Relaxed structures: ScZn3AlO6

Hydrostatic pressure was applied to ScZn3AlO6. The atoms and the lattice relaxed at each pressure.

ScZn3AlO6 (R3m), relaxed in r2SCAN (VASP):
{"group": "R3m", "cell": {"a": 3.222, "c": 41.213}, "sites": [["Al", "3a", 0, 0, 0.6044], ["O", "3a", 0, 0, 0.0472], ["O", "3a", 0, 0, 0.4311], ["O", "3a", 0, 0, 0.5586], ["O", "3a", 0, 0, 0.6501], ["O", "3a", 0, 0, 0.828], ["O", "3a", 0, 0, 0.9377], ["Sc", "3a", 0, 0, 0.7392], ["Zn", "3a", 0, 0, 0.4787], ["Zn", "3a", 0, 0, 0.8758], ["Zn", "3a", 0, 0, 0.9997]]}

ScZn3AlO6 (R3m), at 1.5 GPa, relaxed in r2SCAN (VASP):
{"group": "R3m", "cell": {"a": 3.212, "c": 41.11}, "sites": [["Al", "3a", 0, 0, 0.6044], ["O", "3a", 0, 0, 0.0472], ["O", "3a", 0, 0, 0.4311], ["O", "3a", 0, 0, 0.5586], ["O", "3a", 0, 0, 0.6502], ["O", "3a", 0, 0, 0.8279], ["O", "3a", 0, 0, 0.9377], ["Sc", "3a", 0, 0, 0.7392], ["Zn", "3a", 0, 0, 0.4787], ["Zn", "3a", 0, 0, 0.8757], ["Zn", "3a", 0, 0, 0.9998]]}

ScZn3AlO6 (R3m), at 1.5 GPa, relaxed in PBEsol (Quantum ESPRESSO):
{"group": "R3m", "cell": {"a": 3.204, "c": 41.037}, "sites": [["Al", "3a", 0, 0, 0.6045], ["O", "3a", 0, 0, 0.0476], ["O", "3a", 0, 0, 0.4308], ["O", "3a", 0, 0, 0.5584], ["O", "3a", 0, 0, 0.6506], ["O", "3a", 0, 0, 0.8276], ["O", "3a", 0, 0, 0.9378], ["Sc", "3a", 0, 0, 0.7392], ["Zn", "3a", 0, 0, 0.0002], ["Zn", "3a", 0, 0, 0.4783], ["Zn", "3a", 0, 0, 0.8754]]}

ScZn3AlO6 (R3m), at 3 GPa, relaxed in r2SCAN (VASP):
{"group": "R3m", "cell": {"a": 3.203, "c": 41.011}, "sites": [["Al", "3a", 0, 0, 0.3956], ["O", "3a", 0, 0, 0.0623], ["O", "3a", 0, 0, 0.1721], ["O", "3a", 0, 0, 0.3498], ["O", "3a", 0, 0, 0.4414], ["O", "3a", 0, 0, 0.5689], ["O", "3a", 0, 0, 0.9528], ["Sc", "3a", 0, 0, 0.2608], ["Zn", "3a", 0, 0, 0.0002], ["Zn", "3a", 0, 0, 0.1243], ["Zn", "3a", 0, 0, 0.5213]]}

ScZn3AlO6 (R3m), at 3 GPa, relaxed in PBEsol (Quantum ESPRESSO):
{"group": "R3m", "cell": {"a": 3.194, "c": 40.932}, "sites": [["Al", "3a", 0, 0, 0.3955], ["O", "3a", 0, 0, 0.0622], ["O", "3a", 0, 0, 0.1724], ["O", "3a", 0, 0, 0.3494], ["O", "3a", 0, 0, 0.4416], ["O", "3a", 0, 0, 0.5692], ["O", "3a", 0, 0, 0.9524], ["Sc", "3a", 0, 0, 0.2608], ["Zn", "3a", 0, 0, 0.1246], ["Zn", "3a", 0, 0, 0.5217], ["Zn", "3a", 0, 0, 0.9997]]}

ScZn3AlO6 (R3m), at 4.5 GPa, relaxed in r2SCAN (VASP):
{"group": "R3m", "cell": {"a": 3.194, "c": 40.915}, "sites": [["Al", "3a", 0, 0, 0.6044], ["O", "3a", 0, 0, 0.0472], ["O", "3a", 0, 0, 0.4312], ["O", "3a", 0, 0, 0.5585], ["O", "3a", 0, 0, 0.6502], ["O", "3a", 0, 0, 0.8279], ["O", "3a", 0, 0, 0.9377], ["Sc", "3a", 0, 0, 0.7392], ["Zn", "3a", 0, 0, 0.4787], ["Zn", "3a", 0, 0, 0.8757], ["Zn", "3a", 0, 0, 0.9998]]}

ScZn3AlO6 (R3m), at 4.5 GPa, relaxed in PBEsol (Quantum ESPRESSO):
{"group": "R3m", "cell": {"a": 3.185, "c": 40.832}, "sites": [["Al", "3a", 0, 0, 0.6045], ["O", "3a", 0, 0, 0.0476], ["O", "3a", 0, 0, 0.4309], ["O", "3a", 0, 0, 0.5583], ["O", "3a", 0, 0, 0.6506], ["O", "3a", 0, 0, 0.8276], ["O", "3a", 0, 0, 0.9378], ["Sc", "3a", 0, 0, 0.7393], ["Zn", "3a", 0, 0, 0.0003], ["Zn", "3a", 0, 0, 0.4783], ["Zn", "3a", 0, 0, 0.8753]]}
